Relaxed structures: amorphous Al50La28Nb22 oxide

A learned potential made each cell by melting and quenching, and DFT then relaxed it at 0 K.

A cell of the glass, with its volume free (Al18La10Nb8O62), relaxed in r2SCAN+rVV10:
98
Lattice="10.9332 0 0 0 10.9332 0 0 0 10.9332" pbc="T T T"
O 1.528 7.982 0.04
O 7.289 7.209 0.121
Nb 0.263 9.357 0.152
O 7.452 10.294 0.192
Al 6.602 8.795 0.278
O 0.565 2.877 0.76
O 0.617 0.152 0.967
La 2.918 1.602 0.981
O 9.016 1.571 1.016
O 9.035 5.393 1.046
O 4.04 3.897 1.219
La 3.624 8.184 1.191
Nb 7.881 3.288 1.277
O 6.495 2.133 1.422
Al 7.569 6.227 1.508
Al 10.673 1.583 1.596
O 6.561 4.782 1.728
La 0.346 6.039 1.77
O 10.603 8.57 1.815
O 6.081 8.833 2.043
O 3.829 10.676 2.025
La 7.31 0.105 2.475
O 4.948 6.516 2.595
O 2.189 6.885 2.611
Nb 4.841 4.563 2.722
O 8.688 3.457 2.955
O 7.541 6.927 3.114
O 10.684 1.656 3.395
O 2.282 2.212 3.478
Al 10.452 9.102 3.505
O 5.304 3.118 3.748
O 0.415 4.465 3.692
O 3.865 8.51 3.658
O 8.955 10.028 3.733
Al 4 10.263 3.683
Nb 5.888 7.93 3.858
Al 10.069 3.249 3.97
O 3.285 4.943 3.984
Al 3.176 6.841 4.105
O 0.791 10.134 4.087
O 10.234 7.465 4.187
Al 1.454 0.846 4.342
Al 1.982 3.746 4.262
O 5.666 9.991 4.414
Al 8.609 6.961 4.51
O 7.179 1.24 4.768
O 3.05 0.059 4.895
O 4.92 6.798 5.03
Al 6.09 2.598 5.237
O 8.902 5.492 5.341
O 7.329 7.907 5.326
O 2.22 7.267 5.533
O 9.488 2.912 5.594
La 9.431 0.451 5.713
Al 6.143 0.113 5.8
O 6.49 4.14 5.936
O 0.821 1.118 6.032
O 1.518 3.788 5.955
La 0.382 5.957 6.109
O 5.271 1.517 6.377
O 10.71 9.199 6.45
La 2.13 9.462 6.378
Nb 8.428 4.151 6.729
O 7.233 10.207 6.824
Al 7.223 8.481 7.016
Al 1.286 2.465 7.136
La 4.979 5.658 7.179
O 2.937 2.03 7.607
O 4.419 10.25 7.626
O 9.847 4.897 7.694
O 5.76 7.823 7.717
O 7.889 2.628 7.78
O 8.609 7.959 7.93
O 2.539 5.437 7.982
O 7.285 5.142 8.143
O 9.421 10.848 8.13
Nb 10.187 9.154 8.234
O 0.34 7.262 8.311
Nb 4.29 1.116 8.387
O 3.046 8.056 8.474
O 0.382 2.72 8.605
Al 4.619 8.801 8.646
Al 6.678 3.571 8.955
O 5.883 1.902 9.154
Nb 1.942 6.608 9.22
O 0.772 9.857 9.204
O 5.141 4.421 9.27
La 9.043 6.113 9.542
La 8.125 1.008 9.664
O 3.543 0.507 9.939
Al 0.928 3.514 10.047
O 2.667 3.284 10.138
O 0.611 5.314 10.233
O 9.687 8.659 10.225
O 7.899 3.542 10.277
O 5.112 8.847 10.303
Al 3.857 4.484 10.425
O 3.325 6.147 10.599

A cell of the glass, with its volume free (Al18La10Nb8O62), relaxed in r2SCAN+rVV10:
98
Lattice="11.0076 0 0 0 11.0076 0 0 0 11.0076" pbc="T T T"
O 9.927 8.52 0.196
O 1.102 10.307 0.236
O 3.426 8.545 0.451
Al 10.238 4.752 0.601
O 5.678 6.908 0.722
O 9.871 0.819 1.114
O 7.341 1.32 1.079
Al 5.608 1.739 1.103
O 2.225 1.881 1.114
O 0.897 4.451 1.051
O 4.729 0.174 1.303
O 3.063 5.895 1.279
La 7.95 7.591 1.323
Nb 10.584 9.847 1.328
O 9.672 3.291 1.473
Al 4.128 7.244 1.451
Nb 0.435 2.151 1.791
O 5.055 3.237 1.751
O 9.75 6.007 1.789
O 8.691 9.834 2.002
La 2.756 10.357 2.149
Al 8.212 0.507 2.375
O 0.607 8.774 2.413
La 1.084 6.527 2.646
O 0.621 0.316 2.658
O 3.693 7.909 3.055
Al 5.486 4.006 3.234
O 6.723 5.297 3.281
O 6.82 8.191 3.349
O 0.464 2.712 3.461
La 9.265 4.316 3.647
O 7.01 0.1 3.734
O 9.011 1.477 3.666
O 6.166 2.596 4.1
O 0.542 5.051 4.315
Al 6.826 6.71 4.312
Al 7.486 9.531 4.256
O 9.223 9.372 4.478
O 2.556 9.846 4.477
O 4.328 4.181 4.615
Al 7.54 1.704 4.727
La 10.845 0.361 4.948
O 8.509 6.69 4.881
O 0.232 7.426 4.862
Nb 3.759 8.163 4.972
O 5.299 7.038 5.215
Al 4.896 2.647 5.354
O 8.329 3.259 5.355
O 4.443 0.926 5.508
O 2.647 6.948 5.73
Nb 9.744 8.054 5.773
Al 3.045 10.916 5.794
O 6.878 9.478 5.977
Nb 0.849 5.579 6.097
O 6.94 1.194 6.312
O 4.227 9.58 6.271
Al 5.748 10.872 6.307
O 1.739 0.885 6.35
O 10.699 4.141 6.695
O 10.218 9.761 6.733
Al 9.216 3.2 6.819
O 9.887 1.549 6.95
La 4.409 5.39 6.924
O 4.919 3.185 7.022
O 2.194 4.657 7.023
O 0.01 6.865 7.194
O 8.519 7.674 7.313
O 5.984 7.273 7.86
Al 9.632 0.034 8.021
O 8.217 3.91 8.018
Nb 7.11 8.902 7.962
La 1.124 2.481 8.099
O 5.886 10.626 8.088
La 6.421 2.361 8.516
O 0.145 0.233 8.814
O 8.59 9.708 8.754
O 2.438 9.244 9.084
O 8.506 1.119 9.197
O 6.069 4.91 9.173
La 10.123 7.37 9.221
O 3.896 6.714 9.408
O 2.663 0.981 9.518
Al 8.09 4.833 9.506
Al 1.514 10.642 9.577
Nb 5.791 6.678 9.736
O 6.33 8.701 9.842
O 2.644 3.775 9.963
O 9.836 5.153 9.97
O 7.817 6.552 10.041
Al 2.626 7.79 10.019
La 4.653 10.341 10.067
O 10.693 2.55 10.233
O 1.348 6.626 10.309
O 4.95 1.877 10.412
O 7.765 3.438 10.564
Nb 8.996 2.017 10.749
Al 3.197 2.271 10.656
Al 2.146 5.118 10.974

A cell of the glass, with its volume free (Al18La10Nb8O62), relaxed in r2SCAN+rVV10:
98
Lattice="10.9409 0 0 0 10.9409 0 0 0 10.9409" pbc="T T T"
Nb 6.496 8.295 0.604
O 1.436 2.927 0.714
O 6.805 2.069 0.887
La 1.023 9.78 0.93
Al 4.7 5.524 1.144
Al 3.094 2.301 1.176
O 4.368 3.611 1.282
O 6.504 5.072 1.362
O 5.816 9.856 1.425
O 4.754 7.422 1.454
O 3.863 0.674 1.556
Al 0.258 3.988 1.644
Al 6.051 3.362 1.727
O 9.43 4.432 1.737
O 7.632 7.589 1.867
O 9.713 10.496 2.189
Nb 8.322 5.746 2.337
O 1.891 7.86 2.255
O 10.808 2.536 2.638
O 1.325 4.944 2.694
Al 4.758 10.6 2.681
O 4 5.582 2.801
O 2.763 2.451 3.01
O 9.748 6.754 3.054
Nb 3.47 7.565 3.062
O 1.175 10.856 3.168
Nb 10.478 0.887 3.27
O 6.262 3.238 3.475
O 3.848 9.371 3.543
Nb 2.88 4.108 3.67
O 5.878 0.365 3.827
La 8.802 8.803 3.818
O 7.541 5.46 3.973
O 8.598 1.425 4.079
Al 6.889 1.784 4.177
O 6.69 8.742 4.514
Al 6.061 4.688 4.697
La 0.458 6.147 4.699
O 2.867 6.793 4.713
O 4.363 4.105 5.033
O 10.666 0.689 5.228
O 1.798 4.088 5.178
Al 6.518 10.364 5.315
O 9.954 4.315 5.409
O 5.487 6.196 5.519
O 10.878 8.361 5.468
La 1.581 10.03 5.544
Al 8.834 0.844 5.816
O 8.309 10.124 5.768
O 6.872 1.271 5.9
O 7.079 3.939 6.037
O 9.06 6.798 6.127
Nb 3.785 5.628 6.504
La 0.373 2.753 6.617
Nb 8.616 4.986 6.556
O 5.594 9.866 6.696
La 6.68 7.783 6.8
O 1.893 0.958 7.146
O 2.002 5.963 7.077
Al 10.163 8.074 7.193
O 9.402 1.504 7.325
O 2.955 9.194 7.261
La 5.849 2.566 7.67
O 3.977 4.166 7.677
O 4.541 6.809 7.839
O 0.36 9.356 7.808
O 7.415 5.822 7.944
Al 4.396 9.911 7.911
O 9.659 4.337 8.035
O 8.736 8.652 8.151
O 4.281 0.699 8.31
Al 1.845 8.875 8.619
O 10.493 6.886 8.663
O 1.244 2.87 8.828
Nb 2.287 1.087 8.998
La 9.38 0.003 9.1
O 7.112 1.217 9.275
La 2.171 5.152 9.323
Al 9.934 5.399 9.429
O 4.915 9.085 9.436
Al 7.086 5.599 9.646
Al 4.3 7.327 9.563
O 2.486 7.563 9.57
O 6.911 3.872 9.669
Al 9.22 7.96 9.75
O 2.39 10.226 9.705
O 0.583 0.848 10.1
O 6.073 6.949 10.152
O 3.421 1.966 10.299
Al 0.216 2.639 10.311
O 8.64 6.258 10.333
O 9.432 2.288 10.383
Al 7.725 2.487 10.382
O 3.984 5.724 10.499
O 10.428 8.967 10.542
O 7.804 9.077 10.497
La 5.281 0.402 10.55
O 0.052 4.565 10.552

A cell of the glass, with its volume free (Al18La10Nb8O62), relaxed in r2SCAN+rVV10:
98
Lattice="10.8314 0 0 0 10.8314 0 0 0 10.8314" pbc="T T T"
O 2.457 6.389 0.056
O 8.42 3.021 0.198
O 7.267 0.279 0.319
O 3.28 1.22 0.407
Al 1.347 7.719 0.417
O 4.976 9.652 0.825
O 0.4 0.271 0.872
O 6.676 5.484 1.063
O 2.444 8.848 1.148
O 9.727 9.232 1.059
O 7.259 8.138 1.232
La 4.321 4.901 1.315
Al 9.221 7.525 1.278
O 1.61 4.609 1.544
O 0.159 6.962 1.471
La 1.275 2.27 1.742
Al 8.299 2.549 1.863
O 4.763 7.12 2.092
La 4.826 0.804 2.246
O 6.641 2.324 2.411
O 3.568 2.955 2.432
Al 3.402 8.173 2.42
Al 10.18 10.353 2.373
O 9.447 1.351 2.502
Al 1.088 5.913 2.582
Nb 6.563 6.925 2.632
O 8.684 6.693 2.877
O 8.529 3.737 3.201
O 2.409 6.917 3.259
O 4.078 9.416 3.429
O 6.222 5.107 3.596
O 0.689 10.259 3.569
O 8.899 10.049 3.737
O 3.022 0.867 3.803
Al 9.202 5.24 3.793
O 0.075 5.29 3.803
O 1.236 2.831 4.075
Al 8.857 0.93 4.174
Nb 6.688 3.342 4.191
O 6.586 7.909 4.154
O 5.073 2.306 4.428
Nb 3.072 2.955 4.364
O 3.174 4.78 4.613
Nb 3.167 10.144 4.936
O 7.573 1.755 5.046
Al 2.855 6.601 5.044
Al 0.289 10.583 5.231
La 8.636 8.096 5.263
O 10.057 1.132 5.444
O 8.952 5.266 5.55
O 2.482 8.452 5.46
O 4.497 6.745 5.703
O 6.246 3.894 6.022
La 0.411 4.173 6.041
O 1.49 6.17 6.117
O 4.58 10.451 6.094
O 1.753 0.102 6.198
O 3.014 2.395 6.238
O 10.352 9.372 6.26
Al 5.467 5.45 6.361
O 7.481 9.557 6.614
La 5.247 1.797 6.819
O 6.906 6.371 6.843
La 5.575 8.431 7.176
La 8.767 0.403 7.33
Al 8.405 5.402 7.334
Al 2.02 1.334 7.513
La 0.975 7.902 7.464
O 0.776 2.522 7.734
O 4.368 4.931 7.685
O 9.384 6.918 7.725
O 9.374 3.947 7.976
O 7.155 2.017 8.302
O 3.355 7.762 8.386
O 3.527 1.434 8.552
O 1.257 0.043 8.843
O 1.536 5.536 8.816
Al 10.442 2.905 8.987
Nb 3.462 5.956 8.96
O 7.264 5.002 9.069
Al 8.752 7.77 9.117
O 9.169 9.486 9.138
O 5.48 10.031 9.098
O 6.969 7.881 9.348
O 9.811 1.224 9.37
Nb 7.165 3.226 9.693
O 0.801 8.616 9.86
Al 3.77 2.379 10.012
La 3.249 9.974 9.979
O 4.998 6.184 10.082
Nb 10.63 10.432 10.066
O 3.111 3.984 10.181
Al 6.864 6.306 10.331
O 5.457 2.899 10.373
O 0.377 3.428 10.453
Al 1.502 4.78 10.53
O 8.831 6.75 10.553
Nb 6.532 9.57 10.663

A cell of the glass, with its volume free (Al19La11Nb8O65), relaxed in r2SCAN+rVV10:
103
Lattice="10.9728 0 0 0 10.9728 0 0 0 10.9728" pbc="T T T"
O 6.063 2.747 0.004
Nb 9.465 0.541 0.242
Nb 4.386 9.436 0.348
O 5.817 8.223 0.373
O 7.598 10.876 0.429
O 10.238 9.69 0.456
Al 8.059 4.756 0.869
O 3.21 8.034 1.005
O 9.932 4.614 1.117
O 7.006 6.096 1.14
O 3.701 2.806 1.244
O 0.576 7.061 1.286
La 7.993 8.391 1.472
Al 2.157 3.67 1.638
La 5.709 1.385 1.918
La 1.248 9.197 1.868
O 4.585 10.283 1.938
O 9.928 1.268 1.952
O 7.98 3.487 2.071
Al 10.527 5.982 2.109
Al 9.803 3.079 2.159
La 4.944 6.279 2.199
O 2.652 5.279 2.311
O 0.811 2.833 2.393
O 9.134 6.773 2.753
O 7.622 1.222 3.214
O 1.32 0.046 3.252
O 8.944 9.521 3.298
O 6.488 7.956 3.406
Al 0.236 1.488 3.59
O 0.27 5.444 3.669
Al 1.981 6.131 3.742
O 3.891 7.701 3.799
O 5.025 2.125 4.023
O 9.909 3.035 3.967
O 1.333 7.82 3.991
O 5.492 4.992 4.174
La 7.382 3.372 4.387
O 6.083 10.553 4.405
Nb 8.237 10.916 4.391
Nb 5.251 8.747 4.489
O 10 0.558 4.679
La 9.473 7.605 4.816
Al 10.49 4.402 4.872
Al 1.932 10.941 4.914
Al 4.949 0.782 5.108
O 2.843 5.326 5.053
O 3.647 10.517 5.107
O 1.336 1.645 5.153
O 9.011 5.083 5.589
Nb 4.453 4.501 5.691
Al 1.509 8.211 5.741
O 8.216 9.453 5.813
O 0.925 9.851 5.864
O 7.832 1.32 5.958
O 5.963 3.402 6.213
O 0.606 4.178 6.214
O 5.853 8.348 6.216
O 0.325 7.014 6.257
Al 1.491 2.691 6.539
O 2.982 8.015 6.628
O 3.217 3.039 6.669
O 5.22 1.042 6.868
La 10.054 0.106 7.077
O 4.731 5.698 7.079
Al 6.778 2.094 7.2
Al 7.604 8.448 7.203
Al 0.587 5.661 7.292
Al 8.574 5.092 7.372
O 7.675 6.641 7.473
Al 3.415 6.691 7.675
O 9.421 8.646 7.722
O 2.906 0.458 7.85
La 4.432 9.639 7.767
O 0.63 1.965 7.932
Al 3.969 1.974 7.898
O 7.941 3.472 7.86
O 10.143 5.205 8.215
O 2.075 5.676 8.196
O 6.782 9.252 8.535
O 5.166 3.103 8.687
O 0.572 10.189 8.735
O 7.071 1.313 8.795
O 4.084 7.599 9.063
Nb 1.71 0.485 9.416
O 9.035 10.659 9.36
O 3.008 2.209 9.526
O 0.52 7.654 9.495
Nb 10.019 8.694 9.506
Al 7.396 2.92 9.609
La 6.387 6.59 9.619
Al 7.083 10.698 9.588
La 10.795 3.504 9.725
O 5.224 10.61 10.016
O 7.773 4.609 10.122
O 8.633 7.69 10.257
Nb 4.33 3.366 10.436
O 0.333 1.24 10.547
O 8.897 2.267 10.498
La 2.175 6.426 10.594
O 2.587 10.306 10.646
O 4.466 5.225 10.682
O 1.672 4.162 10.971

A cell of the glass, with its volume free (Al18La10Nb8O62), relaxed in r2SCAN+rVV10:
98
Lattice="10.9676 0 0 0 10.9676 0 0 0 10.9676" pbc="T T T"
O 6.934 1.259 0.144
O 7.871 9.231 0.129
Al 6.875 3.049 0.153
O 9.023 6.868 0.267
Nb 10.278 1.57 0.624
O 3.213 8.722 0.618
O 4.151 0.725 0.795
O 9.829 3.382 0.952
O 0.988 1.038 1.134
La 2.84 2.713 1.206
O 0.617 8.598 1.154
Al 4.147 10.013 1.382
Al 10.262 7.451 1.468
Al 3.99 5.831 1.587
O 10.856 5.842 1.722
O 7.116 3.54 1.828
O 5.794 9.919 1.85
O 5.598 6.339 2.01
O 9.207 1.094 2.135
Al 2.14 8.398 2.137
La 7.079 8.115 2.257
O 2.528 6.572 2.351
O 4.275 4.282 2.457
La 6.685 1.076 2.613
O 9.369 8.27 2.712
O 3.057 9.893 2.794
O 1.508 3.79 2.854
Al 1.132 5.514 2.889
La 9.382 3.956 3.103
La 10.405 10.253 3.202
Nb 6.007 4.699 3.336
O 3.101 1.683 3.576
O 7.755 5.613 3.625
O 1.224 8.394 3.834
O 7.884 10.456 3.87
Al 3.462 0.062 4.117
Al 1.759 2.618 4.194
O 6.422 3.017 4.248
O 0.379 1.558 4.268
O 0.083 5.354 4.348
O 5.204 10.9 4.381
O 6.48 8.226 4.586
O 8.999 2.531 4.937
O 5.47 5.45 4.936
Nb 6.666 9.949 5.222
O 3.749 7.988 5.399
O 2.463 10.444 5.449
Nb 2.095 8.607 5.513
Al 10.202 1.408 5.574
O 10.228 10.534 5.615
Al 7.421 2.726 5.696
O 1.835 3.515 5.735
Al 0.851 4.965 5.844
La 7.787 6.651 5.911
O 7.118 1.056 6.133
O 1.772 6.451 6.224
O 8.157 9.175 6.363
O 10.02 7.373 6.718
O 7.501 4.136 6.758
La 4.148 5.993 6.778
Nb 9.953 9.296 7.088
O 5.691 10.113 7.053
O 10.42 1.801 7.231
O 1.042 8.626 7.242
O 5.939 7.516 7.288
O 0.135 4.978 7.492
Al 0.572 6.794 7.557
Al 6.607 0.557 7.729
La 1.388 2.877 8.178
O 5.617 1.834 8.405
Al 7.158 4.562 8.429
O 10.838 10.455 8.39
O 2.919 4.814 8.48
O 5.459 4.836 8.543
O 3.522 8.029 8.461
Nb 5.202 8.772 8.465
O 8.144 0.466 8.572
Al 9.839 0.945 8.721
O 8.089 6.1 8.683
O 9.005 8.716 8.757
O 3.492 10.726 9.215
O 0.998 6.844 9.332
O 6.03 10.427 9.5
O 3.254 2.439 9.582
Al 4.267 4.11 9.583
O 10.547 2.274 9.68
La 1.697 9.234 9.727
O 7.815 3.716 9.821
Nb 4.682 1.065 9.858
Al 2.117 5.571 9.862
Nb 7.985 7.713 9.869
O 6.072 7.776 9.874
La 9.983 4.799 10.132
Al 7.711 10.824 10.284
O 1.208 4.2 10.409
O 9.506 0.183 10.55
O 5.149 3.138 10.814
O 3.567 5.381 10.889
